Relaxed structures: C2/m CoGe(110) on Pnma NiSi(001)

3 cells of CoGe(110) on 5 of NiSi(001), with [1-10] along [1-10]; the film is strained by +1.7% and −4.2% in the plane and +1.4% along its normal. The learned potential PET-MAD placed the film on the substrate, for up to three pairs of terminations. DFT then relaxed up to 6 Å on each side of the interface, with the rest of the substrate held and the rest of the film rigid, and the same atoms of each slab alone.

The interface (48 Co, 48 Ge, 50 Ni and 50 Si atoms), relaxed in r2SCAN+rVV10:
196
Lattice="3.3285 5.109 0 -13.314 5.109 0 0 0 40.32" pbc="T T F"
Si -0.831 0.936 6.561
Si -10.816 6.045 6.561
Si -7.488 6.045 6.561
Si -4.159 6.045 6.561
Si -0.831 6.045 6.561
Ni -5.825 2.421 6.978
Ni -2.497 2.422 6.978
Ni 0.832 2.422 6.978
Ni -9.154 7.531 6.978
Ni -5.825 7.53 6.978
Ni -12.481 5.022 7.64
Ni -9.153 5.022 7.64
Ni -5.824 5.022 7.64
Ni -2.496 5.022 7.64
Ni 0.833 5.022 7.64
Si -7.489 3.463 8.116
Si -4.161 3.463 8.116
Si -0.832 3.463 8.116
Si -10.818 8.572 8.116
Si -7.489 8.572 8.116
Si -2.496 1.612 9.133
Si 0.832 1.612 9.133
Si -9.153 6.721 9.133
Si -5.825 6.721 9.133
Si -2.496 6.721 9.133
Ni -10.818 5.133 9.688
Ni -7.489 5.133 9.688
Ni -4.161 5.133 9.688
Ni -0.833 5.133 9.688
Ni 2.496 5.133 9.688
Ni -4.161 2.599 10.348
Ni -0.832 2.599 10.348
Ni -10.818 7.708 10.348
Ni -7.489 7.708 10.348
Ni -4.161 7.708 10.348
Si -9.153 4.193 10.945
Si -5.824 4.193 10.945
Si -2.496 4.193 10.945
Si 0.833 4.193 10.945
Si -9.153 9.302 10.945
Si -0.832 0.914 11.86
Si -10.818 6.023 11.86
Si -7.489 6.023 11.86
Si -4.161 6.023 11.86
Si -0.832 6.023 11.86
Ni -5.825 2.513 12.448
Ni -2.496 2.513 12.448
Ni 0.832 2.513 12.448
Ni -9.153 7.622 12.448
Ni -5.825 7.622 12.448
Ni -12.482 5.068 13.131
Ni -9.153 5.068 13.131
Ni -5.825 5.068 13.131
Ni -2.496 5.068 13.131
Ni 0.832 5.068 13.131
Si -7.489 3.469 13.719
Si -4.161 3.469 13.719
Si -0.832 3.469 13.719
Si -10.818 8.578 13.719
Si -7.489 8.578 13.719
Si -2.514 1.646 14.631
Si -2.581 6.729 14.635
Si -9.098 6.762 14.629
Si 0.913 1.625 14.689
Si -5.853 6.74 14.654
Ni -0.858 5.157 15.145
Ni 2.513 5.171 15.212
Ni -10.661 5.139 15.283
Ni -7.521 5.122 15.278
Ni -4.244 5.123 15.276
Ni -4.247 2.601 15.843
Ni -0.834 2.583 15.851
Ni -10.691 7.719 15.918
Ni -7.472 7.721 15.944
Ni -4.2 7.624 15.979
Si -2.537 4.119 16.403
Si 0.83 4.169 16.401
Si -9.073 9.402 16.461
Si -5.897 4.164 16.567
Si -9.084 4.111 16.701
Si -0.934 6 17.251
Si -0.984 0.945 17.412
Si -10.543 6.018 17.552
Si -7.567 6.163 17.564
Si -4.144 5.965 17.651
Ni -2.69 2.415 17.91
Ni 1.002 2.5 17.871
Ni -5.776 2.445 18.021
Ni -9.145 7.826 18.069
Ni -5.823 7.525 18.262
Ni -2.255 4.821 18.537
Ni -12.444 5.284 18.5
Ni 0.404 4.926 18.588
Ni -6.044 4.934 18.734
Si 2.428 4.007 18.784
Ni -8.806 4.848 18.881
Si -0.821 2.761 19.121
Si -4.129 3.685 19.129
Si -7.295 3.067 19.634
Si -7.569 9.214 19.646
Co -7.812 6.906 19.974
Co 1.133 3.459 20.46
Co -3.367 5.561 20.509
Ge -10.021 7.549 20.516
Ge -1.061 4.636 20.646
Ge -5.636 6.255 20.671
Co -2.889 3.073 20.903
Co -5.285 3.834 20.987
Co -11.977 6.131 20.962
Co -9.683 5.414 21.132
Co -0.795 2.04 21.199
Co -7.441 4.782 21.159
Ge 2.78 4.871 21.637
Co 0.543 5.768 21.792
Ge -1.612 6.832 21.787
Co -3.963 7.506 21.841
Co -8.312 8.869 21.817
Ge -5.981 8.524 22.068
Ge -8.118 6.521 22.55
Ge 0.83 2.778 22.646
Ge -3.648 4.572 22.579
Ge -1.998 2.36 23.133
Ge -6.368 4.1 23.122
Ge -10.89 5.677 23.103
Co 1.622 4.645 23.914
Co -2.785 6.353 23.918
Ge -0.635 5.393 23.969
Co -7.222 8.115 24.037
Ge -9.547 8.802 23.997
Ge -5.055 7.094 24.095
Co -0.357 3.146 24.638
Co -9.237 6.557 24.643
Co -2.577 4.005 24.657
Co -4.776 4.854 24.653
Co -7.016 5.726 24.659
Co -11.454 7.396 24.676
Ge -0.063 0.904 25.324
Ge -4.486 2.6 25.319
Ge -8.91 4.34 25.341
Co -2.332 1.611 25.367
Co -6.746 3.331 25.35
Co -11.224 5.043 25.377
Ge 1.243 4.005 26.181
Ge -3.195 5.708 26.181
Ge -7.633 7.411 26.181
Ge -1.499 3.384 26.7
Ge -5.937 5.087 26.7
Ge -10.375 6.79 26.7
Co -1.231 0.632 27.512
Co -5.669 2.335 27.512
Co -10.107 4.038 27.512
Ge -3.517 1.355 27.563
Ge -7.955 3.057 27.563
Ge -12.393 4.76 27.563
Co 0.108 4.215 28.226
Co -2.113 5.066 28.228
Co -4.33 5.918 28.226
Co -6.551 6.769 28.228
Co -8.768 7.621 28.226
Co -10.989 8.471 28.228
Ge 0.417 1.968 28.868
Co -1.869 2.694 28.924
Ge -4.021 3.671 28.868
Co -6.307 4.397 28.924
Ge -8.459 5.374 28.868
Co -10.745 6.1 28.924
Ge 1.708 5.045 29.74
Ge -2.729 6.748 29.74
Ge -7.168 8.451 29.74
Ge -1.036 4.432 30.297
Ge -5.474 6.135 30.297
Ge -9.912 7.838 30.297
Co -0.757 1.697 31.004
Co -5.195 3.4 31.004
Co -9.633 5.103 31.004
Ge -3.044 2.411 31.143
Ge -7.482 4.114 31.143
Ge -11.92 5.817 31.143
Co 2.787 4.448 31.802
Co 0.586 5.259 31.794
Co -1.651 6.151 31.802
Co -3.852 6.962 31.794
Co -6.089 7.854 31.802
Co -8.29 8.665 31.794
Ge 0.958 3.003 32.454
Ge -3.48 4.706 32.454
Ge -7.918 6.409 32.454
Co -1.317 3.714 32.563
Co -5.755 5.417 32.563
Co -10.193 7.12 32.563
Ge -1.288 1.285 33.309
Ge -5.726 2.988 33.309
Ge -10.165 4.691 33.309
Ge -0.618 5.681 33.835
Ge -5.056 7.384 33.835
Ge -9.494 9.087 33.835

The strained slab of C2/m CoGe(110) alone (48 Co and 48 Ge atoms), relaxed in r2SCAN+rVV10:
96
Lattice="3.3285 5.109 0 -13.314 5.109 0 0 0 26.88" pbc="T T F"
Ge -1.145 4.164 6.7
Ge -5.584 5.866 6.701
Ge -10.021 7.569 6.699
Co 1.145 3.5 6.879
Co -3.294 5.203 6.88
Co -7.731 6.906 6.88
Co -0.786 2.004 7.491
Co -2.974 2.867 7.535
Co -5.225 3.705 7.491
Co -7.412 4.57 7.535
Co -9.663 5.408 7.491
Co -11.849 6.274 7.534
Ge 2.898 4.868 7.784
Ge -1.54 6.569 7.792
Ge -5.979 8.272 7.792
Co 0.566 5.53 8.095
Co -3.873 7.233 8.095
Co -8.312 8.937 8.095
Ge 0.805 2.83 8.996
Ge -3.634 4.531 8.997
Ge -8.072 6.234 8.997
Ge -1.915 2.192 9.488
Ge -6.354 3.897 9.488
Ge -10.792 5.599 9.487
Ge -0.668 5.375 10.243
Ge -5.106 7.079 10.243
Ge -9.545 8.781 10.241
Co 1.633 4.671 10.289
Co -2.804 6.374 10.287
Co -7.243 8.077 10.287
Co -0.335 3.144 11.004
Co -2.551 3.978 11.004
Co -4.772 4.848 11.004
Co -6.988 5.681 11.005
Co -9.21 6.551 11.004
Co -11.427 7.384 11.004
Ge -0.024 0.879 11.656
Co -2.306 1.605 11.726
Ge -4.462 2.582 11.656
Co -6.744 3.307 11.725
Ge -8.9 4.285 11.656
Co -11.182 5.01 11.725
Ge 1.27 3.998 12.519
Ge -3.168 5.701 12.519
Ge -7.606 7.404 12.519
Ge -1.471 3.377 13.039
Ge -5.909 5.08 13.039
Ge -10.347 6.783 13.039
Co -1.203 0.625 13.851
Ge -3.489 1.348 13.902
Co -5.641 2.328 13.851
Ge -7.927 3.051 13.902
Co -10.079 4.031 13.851
Ge -12.365 4.754 13.902
Co 0.135 4.208 14.564
Co -2.085 5.059 14.566
Co -4.303 5.911 14.564
Co -6.524 6.762 14.566
Co -8.741 7.614 14.564
Co -10.961 8.465 14.566
Ge 0.445 1.961 15.207
Ge -3.993 3.664 15.207
Ge -8.431 5.367 15.207
Co -1.842 2.687 15.262
Co -6.28 4.39 15.262
Co -10.718 6.093 15.262
Ge 1.736 5.038 16.079
Ge -2.702 6.741 16.079
Ge -7.14 8.444 16.079
Ge -1.009 4.425 16.636
Ge -5.447 6.128 16.636
Ge -9.885 7.831 16.636
Co -0.729 1.69 17.342
Co -5.167 3.393 17.342
Co -9.605 5.096 17.342
Ge -3.016 2.404 17.482
Ge -7.454 4.107 17.482
Ge -11.892 5.81 17.482
Co 2.815 4.441 18.141
Co 0.613 5.252 18.133
Co -1.624 6.144 18.141
Co -3.825 6.955 18.133
Co -6.061 7.847 18.141
Co -8.263 8.658 18.133
Ge 0.985 2.996 18.793
Ge -3.453 4.699 18.793
Ge -7.891 6.402 18.793
Co -1.289 3.707 18.902
Co -5.727 5.41 18.902
Co -10.165 7.113 18.902
Ge -1.261 1.278 19.648
Ge -5.699 2.981 19.648
Ge -10.137 4.684 19.648
Ge -0.591 5.674 20.174
Ge -5.029 7.377 20.174
Ge -9.467 9.08 20.174

The interface (48 Co, 48 Ge, 50 Ni and 50 Si atoms), relaxed in r2SCAN+rVV10:
196
Lattice="3.3285 5.109 0 -13.314 5.109 0 0 0 40.32" pbc="T T F"
Si -0.831 0.936 6.605
Si -10.816 6.045 6.605
Si -7.488 6.045 6.605
Si -4.159 6.045 6.605
Si -0.831 6.045 6.605
Ni -5.825 2.421 7.022
Ni -2.497 2.422 7.022
Ni 0.832 2.422 7.022
Ni -9.154 7.531 7.022
Ni -5.825 7.53 7.022
Ni -12.481 5.022 7.684
Ni -9.153 5.022 7.684
Ni -5.824 5.022 7.684
Ni -2.496 5.022 7.684
Ni 0.833 5.022 7.684
Si -7.489 3.463 8.159
Si -4.161 3.463 8.159
Si -0.832 3.463 8.159
Si -10.818 8.572 8.159
Si -7.489 8.572 8.159
Si -2.496 1.612 9.177
Si 0.832 1.612 9.177
Si -9.153 6.721 9.177
Si -5.825 6.721 9.177
Si -2.496 6.721 9.177
Ni -10.818 5.133 9.732
Ni -7.489 5.133 9.732
Ni -4.161 5.133 9.732
Ni -0.833 5.133 9.732
Ni 2.496 5.133 9.732
Ni -4.161 2.599 10.392
Ni -0.832 2.599 10.392
Ni -10.818 7.708 10.392
Ni -7.489 7.708 10.392
Ni -4.161 7.708 10.392
Si -9.153 4.193 10.989
Si -5.824 4.193 10.989
Si -2.496 4.193 10.989
Si 0.833 4.193 10.989
Si -9.153 9.302 10.989
Si -0.832 0.914 11.904
Si -10.818 6.023 11.904
Si -7.489 6.023 11.904
Si -4.161 6.023 11.904
Si -0.832 6.023 11.904
Ni -5.825 2.513 12.492
Ni -2.496 2.513 12.492
Ni 0.832 2.513 12.492
Ni -9.153 7.622 12.492
Ni -5.825 7.622 12.492
Ni -12.482 5.068 13.175
Ni -9.153 5.068 13.175
Ni -5.825 5.068 13.175
Ni -2.496 5.068 13.175
Ni 0.832 5.068 13.175
Si -7.489 3.469 13.763
Si -4.161 3.469 13.763
Si -0.832 3.469 13.763
Si -10.818 8.578 13.763
Si -7.489 8.578 13.763
Si -2.485 1.639 14.697
Si 0.87 1.642 14.681
Si -9.17 6.748 14.69
Si -2.53 6.73 14.684
Si -5.865 6.751 14.677
Ni -0.802 5.153 15.243
Ni -4.251 5.124 15.257
Ni -7.548 5.162 15.277
Ni 2.58 5.164 15.263
Ni -10.829 5.121 15.365
Ni -0.798 2.637 15.923
Ni -4.188 7.674 15.931
Ni -4.213 2.571 15.955
Ni -10.805 7.651 15.967
Ni -7.498 7.741 15.959
Si -2.523 4.139 16.381
Si 0.919 4.184 16.478
Si -5.941 4.149 16.563
Si -9.143 4.221 16.647
Si -9.18 9.263 16.679
Si -0.739 1.041 17.447
Si -4.287 5.908 17.442
Si -0.771 5.977 17.442
Si -7.593 6.18 17.512
Si -10.853 5.926 17.68
Ni -2.535 2.494 18.026
Ni -5.639 7.59 18.016
Ni -6.01 2.462 18.129
Ni 0.972 2.557 18.083
Ni -9.389 7.592 18.167
Ni -2.519 5.008 18.439
Ni 1.053 5.039 18.635
Ni -6.098 5.001 18.744
Ni -12.73 5.029 18.815
Ni -8.993 5.022 18.865
Si -4.257 3.665 19.005
Si -0.779 3.706 18.994
Si -10.962 8.588 19.661
Si -7.584 3.276 19.828
Si -6.521 7.001 19.891
Ge -11.007 4.268 20.114
Ge -2.366 6.477 20.231
Ge -2.794 1.358 20.323
Co -2.509 3.672 20.522
Ge -9.377 6.308 20.945
Co -7.293 5.218 21.02
Co -11.678 7.01 21.137
Ge -4.945 4.489 21.278
Ge -0.43 2.903 21.38
Co -9.637 8.625 21.467
Co 1.417 4.42 21.598
Co -0.852 5.248 21.693
Co -5.243 6.804 21.669
Co -7.495 7.65 21.743
Co -6.579 3 21.982
Co -3.188 5.68 22.126
Ge 0.008 0.536 22.38
Ge -8.859 3.934 22.413
Co -11.013 4.911 22.424
Co -2.189 1.689 22.51
Ge -4.619 2.09 22.793
Ge -2.323 3.977 23.215
Ge -6.866 6.005 23.245
Ge -11.218 7.832 23.215
Ge 0.344 4.891 23.744
Ge -8.576 8.301 23.741
Ge -4.214 6.777 23.836
Co -7.627 4.143 24.475
Co -12.114 5.95 24.532
Ge -9.844 5.19 24.622
Ge -0.959 1.783 24.7
Co -3.311 2.475 24.69
Ge -5.394 3.548 24.866
Co -3.473 4.922 25.249
Co 0.954 3.194 25.295
Co -1.271 4.034 25.321
Co -5.737 5.76 25.319
Co -7.963 6.556 25.297
Co -10.151 7.457 25.272
Ge 2.865 4.578 25.971
Co 0.711 5.561 26.022
Ge -1.573 6.281 25.971
Co -3.727 7.264 26.022
Ge -6.011 7.984 25.971
Co -8.165 8.967 26.022
Ge -2.881 3.201 26.834
Ge -7.319 4.904 26.834
Ge -11.757 6.607 26.834
Ge -0.14 3.822 27.353
Ge -4.578 5.525 27.353
Ge -9.016 7.228 27.353
Ge -1.45 0.742 28.216
Co -3.736 1.465 28.165
Ge -5.888 2.445 28.216
Co -8.174 3.168 28.165
Ge -10.326 4.148 28.216
Co -12.612 4.871 28.165
Co 0.472 2.129 28.862
Co -1.748 2.978 28.878
Co -3.966 3.832 28.862
Co -6.186 4.681 28.878
Co -8.404 5.535 28.862
Co -10.624 6.384 28.878
Co 0.24 4.504 29.546
Ge -2.063 5.237 29.498
Co -4.198 6.207 29.546
Ge -6.501 6.94 29.498
Co -8.636 7.91 29.546
Ge -10.939 8.643 29.498
Ge -3.336 2.219 30.446
Ge -7.774 3.922 30.446
Ge -12.212 5.625 30.446
Ge -0.585 2.752 30.915
Ge -5.023 4.455 30.915
Ge -9.461 6.158 30.915
Co -0.864 5.501 31.541
Co -5.302 7.204 31.541
Co -9.74 8.907 31.541
Ge 1.439 4.786 31.838
Ge -2.999 6.489 31.838
Ge -7.437 8.192 31.838
Co 0.005 1.039 32.494
Co -2.175 1.945 32.469
Co -4.433 2.742 32.494
Co -6.613 3.648 32.469
Co -8.871 4.445 32.494
Co -11.051 5.351 32.469
Co -0.288 3.505 33.075
Co -4.726 5.208 33.075
Co -9.164 6.91 33.075
Ge -2.621 4.128 33.185
Ge -7.059 5.831 33.185
Ge -11.497 7.534 33.185
Ge -0.365 5.855 33.798
Ge -4.803 7.558 33.798
Ge -9.241 9.261 33.798

The strained slab of C2/m CoGe(110) alone (48 Co and 48 Ge atoms), relaxed in r2SCAN+rVV10:
96
Lattice="3.3285 5.109 0 -13.314 5.109 0 0 0 26.88" pbc="T T F"
Ge -2.653 1.194 6.714
Ge -7.095 2.897 6.714
Ge -11.535 4.602 6.713
Ge -0.399 2.924 7.3
Ge -4.837 4.626 7.3
Ge -9.277 6.327 7.304
Co -2.736 3.525 7.46
Co -7.174 5.228 7.461
Co -11.612 6.932 7.462
Co 1.414 4.293 8.019
Co -3.025 5.994 8.019
Co -7.463 7.697 8.021
Co -0.846 5.076 8.066
Co -5.284 6.778 8.066
Co -9.722 8.482 8.067
Ge -0.042 0.544 8.631
Ge -4.481 2.246 8.63
Ge -8.918 3.947 8.632
Co -2.184 1.514 9.004
Co -6.621 3.215 9.004
Co -11.058 4.919 9.002
Ge -2.442 4.278 9.608
Ge -6.881 5.982 9.608
Ge -11.319 7.686 9.609
Ge 0.301 4.787 10.083
Ge -4.137 6.489 10.083
Ge -8.575 8.194 10.084
Ge -0.968 1.772 11.043
Co -3.282 2.508 10.965
Ge -5.407 3.476 11.043
Co -7.72 4.212 10.964
Ge -9.845 5.179 11.042
Co -12.157 5.914 10.963
Co -1.292 4.027 11.647
Co -5.729 5.73 11.647
Co -10.167 7.433 11.647
Co 0.935 3.175 11.662
Co -3.503 4.878 11.662
Co -7.941 6.582 11.662
Ge 2.855 4.563 12.317
Ge -1.583 6.266 12.317
Ge -6.021 7.969 12.317
Co 0.701 5.546 12.368
Co -3.737 7.249 12.368
Co -8.175 8.952 12.368
Ge -2.892 3.186 13.18
Ge -7.33 4.889 13.18
Ge -11.768 6.592 13.18
Ge -0.15 3.807 13.699
Ge -4.588 5.51 13.699
Ge -9.026 7.213 13.699
Co -3.747 1.451 14.511
Co -8.185 3.154 14.511
Co -12.623 4.857 14.511
Ge -1.461 0.728 14.562
Ge -5.899 2.431 14.562
Ge -10.337 4.134 14.562
Co 0.461 2.115 15.207
Co -1.759 2.963 15.224
Co -3.977 3.818 15.207
Co -6.197 4.666 15.224
Co -8.415 5.521 15.207
Co -10.635 6.369 15.224
Ge -2.074 5.222 15.844
Ge -6.512 6.925 15.844
Ge -10.95 8.628 15.844
Co 0.23 4.489 15.892
Co -4.208 6.192 15.892
Co -8.646 7.895 15.892
Ge -3.347 2.205 16.791
Ge -7.785 3.908 16.791
Ge -12.223 5.611 16.791
Ge -0.595 2.738 17.26
Ge -5.033 4.441 17.26
Ge -9.471 6.144 17.26
Co -0.875 5.487 17.886
Co -5.313 7.189 17.886
Co -9.751 8.893 17.886
Ge 1.429 4.772 18.184
Ge -3.009 6.475 18.184
Ge -7.447 8.178 18.184
Co -0.006 1.024 18.839
Co -2.186 1.93 18.815
Co -4.444 2.727 18.839
Co -6.623 3.633 18.815
Co -8.882 4.43 18.839
Co -11.062 5.336 18.815
Co -0.298 3.49 19.421
Co -4.736 5.193 19.421
Co -9.174 6.896 19.421
Ge -2.631 4.114 19.53
Ge -7.069 5.817 19.53
Ge -11.507 7.52 19.53
Ge -0.376 5.84 20.144
Ge -4.814 7.543 20.144
Ge -9.252 9.246 20.144

The interface (48 Co, 48 Ge, 50 Ni and 50 Si atoms), relaxed in r2SCAN+rVV10:
196
Lattice="3.3285 5.109 0 -13.314 5.109 0 0 0 40.96" pbc="T T F"
Si -0.831 0.936 6.809
Si -10.816 6.045 6.809
Si -7.488 6.045 6.809
Si -4.159 6.045 6.809
Si -0.831 6.045 6.809
Ni -5.825 2.421 7.226
Ni -2.497 2.422 7.226
Ni 0.832 2.422 7.226
Ni -9.154 7.531 7.226
Ni -5.825 7.53 7.226
Ni -12.481 5.022 7.889
Ni -9.153 5.022 7.889
Ni -5.824 5.022 7.889
Ni -2.496 5.022 7.889
Ni 0.833 5.022 7.889
Si -7.489 3.463 8.364
Si -4.161 3.463 8.364
Si -0.832 3.463 8.364
Si -10.818 8.572 8.364
Si -7.489 8.572 8.364
Si -2.496 1.612 9.381
Si 0.832 1.612 9.381
Si -9.153 6.721 9.381
Si -5.825 6.721 9.381
Si -2.496 6.721 9.381
Ni -10.818 5.133 9.936
Ni -7.489 5.133 9.936
Ni -4.161 5.133 9.936
Ni -0.833 5.133 9.936
Ni 2.496 5.133 9.936
Ni -4.161 2.599 10.597
Ni -0.832 2.599 10.597
Ni -10.818 7.708 10.597
Ni -7.489 7.708 10.597
Ni -4.161 7.708 10.597
Si -9.153 4.193 11.193
Si -5.824 4.193 11.193
Si -2.496 4.193 11.193
Si 0.833 4.193 11.193
Si -9.153 9.302 11.193
Si -0.832 0.914 12.108
Si -10.818 6.023 12.108
Si -7.489 6.023 12.108
Si -4.161 6.023 12.108
Si -0.832 6.023 12.108
Ni -5.825 2.513 12.697
Ni -2.496 2.513 12.697
Ni 0.832 2.513 12.697
Ni -9.153 7.622 12.697
Ni -5.825 7.622 12.697
Ni -12.482 5.068 13.379
Ni -9.153 5.068 13.379
Ni -5.825 5.068 13.379
Ni -2.496 5.068 13.379
Ni 0.832 5.068 13.379
Si -7.489 3.469 13.968
Si -4.161 3.469 13.968
Si -0.832 3.469 13.968
Si -10.818 8.578 13.968
Si -7.489 8.578 13.968
Si -2.458 1.629 14.915
Si 0.836 1.647 14.867
Si -5.869 6.74 14.891
Si -9.189 6.756 14.895
Si -2.49 6.752 14.892
Ni -4.147 5.149 15.424
Ni -7.539 5.142 15.507
Ni -0.826 5.142 15.511
Ni 2.53 5.144 15.525
Ni -10.851 5.152 15.466
Ni -4.133 2.541 16.146
Ni -4.203 7.715 16.102
Ni -0.756 2.588 16.163
Ni -10.862 7.746 16.162
Ni -7.536 7.653 16.177
Si -5.819 4.144 16.642
Si -2.501 4.127 16.728
Si -9.222 4.173 16.731
Si 0.837 4.254 16.825
Si -9.126 9.265 16.825
Si -4.218 6.045 17.567
Si -10.862 6.1 17.643
Si -0.693 0.871 17.751
Si -7.51 5.995 17.82
Si -0.96 5.97 17.759
Ni -5.906 2.449 18.117
Ni -5.856 7.592 18.212
Ni -2.162 2.553 18.314
Ni 0.777 2.586 18.378
Ni -9.254 7.634 18.373
Ni -5.651 4.889 18.791
Ni -2.816 4.927 18.914
Ni -9.378 4.973 18.899
Ni 0.845 5.19 18.935
Ni -12.257 5.047 19.072
Si -7.542 3.651 19.268
Si -4.108 2.903 19.353
Si -10.812 8.921 19.622
Si -0.886 3.935 19.654
Si -7.449 8.194 19.728
Ge 0.387 1.768 20.607
Ge -4.415 4.815 20.81
Ge -8.652 5.96 20.812
Ge -2.608 1.508 20.924
Co 0.816 4.059 21.239
Ge -11.182 5.017 21.258
Ge -6.929 3.314 21.479
Co -7.804 7.768 21.961
Ge -1.398 4.931 22.146
Ge -10.257 8.491 22.215
Co -1.062 2.575 22.266
Co -3.456 6.126 22.325
Ge -5.762 6.757 22.444
Co 1.221 2.044 22.82
Co -3.223 3.532 22.757
Co -5.441 4.431 22.847
Co -7.641 5.348 22.827
Co -9.892 6.25 22.76
Co 0.371 6.13 23.256
Ge -0.64 0.642 23.543
Ge -5.09 2.205 23.517
Co -11.912 4.661 23.456
Ge -9.581 4.04 23.555
Co -7.486 3.03 23.679
Ge 0.472 3.769 24.136
Ge -8.289 7.065 24.288
Ge -3.812 5.148 24.364
Ge -2.079 2.874 24.731
Ge -11.046 6.423 24.817
Ge -6.577 4.751 24.866
Co 1.436 5.42 25.591
Co -2.981 7.018 25.623
Co -7.469 8.795 25.641
Ge -0.839 6.071 25.737
Ge -9.739 9.48 25.72
Ge -5.295 7.777 25.75
Co 1.676 2.986 26.349
Co -0.541 3.838 26.347
Co -2.762 4.689 26.349
Co -4.979 5.541 26.347
Co -7.2 6.392 26.349
Co -9.417 7.244 26.347
Ge -0.246 1.589 27.012
Ge -4.684 3.292 27.012
Ge -9.122 4.995 27.012
Co -2.53 2.309 27.062
Co -6.968 4.012 27.062
Co -11.406 5.715 27.062
Ge 1.063 4.669 27.875
Ge -3.375 6.372 27.875
Ge -7.813 8.075 27.875
Ge -1.679 4.048 28.393
Ge -6.117 5.751 28.393
Ge -10.555 7.454 28.393
Co -1.411 1.296 29.206
Co -5.849 2.999 29.206
Co -10.287 4.702 29.206
Ge -3.698 2.04 29.263
Ge -8.136 3.743 29.263
Ge -12.574 5.446 29.263
Co 2.139 4.037 29.901
Co -0.07 4.882 29.904
Co -2.299 5.74 29.901
Co -4.508 6.585 29.904
Co -6.737 7.443 29.901
Co -8.946 8.288 29.904
Co -2.027 3.341 30.626
Co -6.465 5.044 30.626
Co -10.903 6.747 30.626
Ge 0.273 2.649 30.665
Ge -4.165 4.352 30.665
Ge -8.603 6.055 30.665
Ge -1.821 0.714 31.425
Ge -6.259 2.417 31.425
Ge -10.697 4.12 31.425
Ge -1.212 5.214 31.907
Ge -5.65 6.917 31.907
Ge -10.088 8.62 31.907
Co -0.955 2.498 32.826
Co -5.393 4.201 32.826
Co -9.832 5.904 32.826
Ge -3.281 3.178 33.144
Ge -7.719 4.881 33.144
Ge -12.157 6.584 33.144
Co 2.575 5.187 33.381
Co 0.386 6.036 33.415
Co -1.863 6.89 33.381
Co -4.052 7.739 33.415
Co -6.301 8.593 33.381
Co -8.49 9.442 33.415
Co -1.527 4.543 34.033
Co -5.965 6.246 34.033
Co -10.403 7.949 34.033
Ge 0.761 3.871 34.215
Ge -3.677 5.574 34.215
Ge -8.115 7.277 34.215

The strained slab of C2/m CoGe(110) alone (48 Co and 48 Ge atoms), relaxed in r2SCAN+rVV10:
96
Lattice="3.3285 5.109 0 -13.314 5.109 0 0 0 26.88" pbc="T T F"
Ge 0.145 2.413 6.69
Ge -4.3 4.108 6.689
Ge -8.734 5.814 6.693
Ge -2.488 1.611 7.247
Ge -6.921 3.315 7.243
Ge -11.357 5.018 7.243
Co 0.85 4.32 7.987
Co -3.588 6.019 7.988
Co -8.025 7.724 7.991
Ge -1.425 5.032 8.093
Ge -5.86 6.736 8.098
Ge -10.297 8.444 8.104
Co 1.17 1.865 8.715
Co -1.057 2.779 8.731
Co -3.272 3.56 8.708
Co -5.495 4.482 8.734
Co -7.708 5.266 8.712
Co -9.934 6.187 8.736
Ge -0.738 0.517 9.411
Ge -5.178 2.214 9.406
Ge -9.616 3.919 9.406
Co -3.011 1.239 9.557
Co -7.45 2.944 9.552
Co -11.89 4.649 9.55
Ge 0.567 3.585 10.24
Ge -3.868 5.279 10.24
Ge -8.305 6.982 10.242
Ge -2.171 3.008 10.792
Ge -6.607 4.707 10.794
Ge -11.045 6.409 10.796
Co 1.414 5.305 11.623
Co -3.027 7.008 11.619
Co -7.465 8.712 11.618
Ge -0.872 6.049 11.688
Ge -5.31 7.751 11.686
Ge -9.747 9.454 11.687
Co 1.648 2.951 12.318
Co -0.569 3.803 12.316
Co -2.79 4.654 12.318
Co -5.008 5.506 12.316
Co -7.228 6.357 12.318
Co -9.445 7.209 12.316
Ge -0.274 1.554 12.98
Co -2.558 2.274 13.031
Ge -4.712 3.257 12.98
Co -6.996 3.977 13.031
Ge -9.15 4.96 12.98
Co -11.434 5.68 13.031
Ge 1.035 4.634 13.843
Ge -3.403 6.337 13.843
Ge -7.841 8.04 13.843
Ge -1.707 4.013 14.362
Ge -6.145 5.716 14.362
Ge -10.583 7.419 14.362
Co -1.439 1.261 15.175
Ge -3.726 2.005 15.232
Co -5.877 2.964 15.175
Ge -8.164 3.708 15.232
Co -10.315 4.667 15.175
Ge -12.602 5.411 15.232
Co 2.111 4.002 15.87
Co -0.099 4.847 15.872
Co -2.328 5.705 15.87
Co -4.537 6.55 15.872
Co -6.766 7.408 15.87
Co -8.975 8.253 15.872
Ge 0.244 2.614 16.634
Co -2.055 3.305 16.595
Ge -4.194 4.317 16.634
Co -6.493 5.008 16.595
Ge -8.632 6.02 16.634
Co -10.931 6.712 16.595
Ge 1.479 5.788 17.394
Ge -2.959 7.491 17.394
Ge -7.397 9.194 17.394
Ge -1.24 5.179 17.875
Ge -5.678 6.881 17.875
Ge -10.116 8.585 17.875
Co -0.984 2.463 18.794
Co -5.422 4.166 18.794
Co -9.86 5.869 18.794
Ge -3.31 3.143 19.113
Ge -7.748 4.846 19.113
Ge -12.186 6.549 19.113
Co 2.547 5.152 19.35
Co -1.891 6.855 19.35
Co -6.329 8.558 19.35
Co 0.358 6.001 19.384
Co -4.08 7.704 19.384
Co -8.518 9.407 19.384
Co -1.556 4.508 20.002
Co -5.994 6.211 20.002
Co -10.432 7.914 20.002
Ge 0.733 3.836 20.184
Ge -3.705 5.539 20.184
Ge -8.143 7.242 20.184
